Relaxed structures: amorphous In65Zn20Sn15 oxide

A learned potential made each cell by melting and quenching, and DFT then relaxed it at 0 K.

A cell of the glass, with its volume free (In26O59Sn6Zn8), relaxed in r2SCAN+rVV10:
99
Lattice="10.8716 0 0 0 10.8716 0 0 0 10.8716" pbc="T T T"
O 6.584 8.827 0.046
O 5.511 0.885 0.148
O 1.652 7.645 0.076
O 9.815 8.148 0.153
O 0.867 10.361 0.475
O 9.085 0.737 0.8
In 3.774 3.059 0.764
In 0.359 4.176 0.912
Sn 5.167 9.923 1.015
In 2.934 6.317 1.056
In 8.624 9.499 1.208
In 7.09 1.654 1.312
In 6.321 6.965 1.343
O 2.362 1.653 1.381
Zn 0.943 8.757 1.579
In 0.21 0.908 1.845
O 4.478 7.863 1.839
O 6.944 10.564 2.064
O 3.878 4.783 2.299
O 5.015 2.261 2.42
O 10.645 2.861 2.402
O 1.281 5.52 2.449
O 7.853 7.972 2.408
O 7.54 3.281 2.487
O 10.177 9.875 2.687
O 4.375 10.312 2.909
In 3.342 1.286 3.211
O 6.323 5.947 3.171
In 5.702 4.001 3.32
O 1.612 8.156 3.307
O 9.207 5.627 3.531
O 1.42 0.61 3.68
In 9.173 3.512 3.767
In 0.102 6.669 3.841
Zn 6.368 10.362 3.816
In 4.174 8.291 3.867
In 2.719 4.999 4.129
Sn 7.739 7.009 4.133
Zn 1.692 9.674 4.44
O 2.719 2.89 4.616
O 9.349 1.292 4.693
O 6.182 8.614 4.704
In 9.721 10.005 4.708
O 3.84 6.594 4.942
O 9.526 7.893 4.969
O 6.231 0.832 5.161
In 0.635 1.819 5.249
O 10.586 3.669 5.337
O 5.141 4.096 5.337
O 1.216 5.926 5.463
O 3.425 9.65 5.486
O 7.8 3.291 5.839
O 7.687 6.161 5.944
O 0.573 10.389 5.898
Sn 7.926 1.255 6.246
O 8.299 10.103 6.204
In 5.446 10.177 6.44
In 3.788 2.821 6.481
Sn 6.533 4.674 6.745
Zn 4.171 7.246 6.71
Zn 9.019 7.415 6.822
O 1.71 1.894 7.071
In 9.546 3.87 7.112
In 2.33 10.686 7.088
O 4.19 0.854 7.244
Sn 1.292 5.991 7.441
O 9.33 1.874 7.712
O 2.825 4.431 7.688
O 5.444 6.045 7.749
O 4.973 8.731 7.793
O 6.814 0.438 7.909
O 5.42 3.313 7.902
O 2.668 7.241 7.966
O 10.602 7.239 8.123
O 8.039 4.792 8.245
Zn 8.096 9.815 8.151
O 0.224 4.544 8.301
O 8.028 7.919 8.412
In 1.62 3.026 8.908
O 1.887 9.94 8.87
In 5.36 1.509 9.049
In 4.279 4.931 9.135
In 6.08 7.624 9.158
O 9.591 10.373 9.171
Zn 3.09 8.29 9.579
Sn 9.422 1.374 9.724
O 3.313 2.02 9.689
In 9.228 6.608 9.75
In 0.26 9.038 9.663
O 7.635 2.232 10.085
O 0.196 2.335 10.294
In 7.499 4.242 10.263
O 4.356 6.708 10.269
O 7.182 6.257 10.49
Zn 2.473 0.361 10.555
O 5.403 3.926 10.631
O 3.752 9.78 10.589
O 2.266 4.467 10.731
O 9.515 4.858 10.837
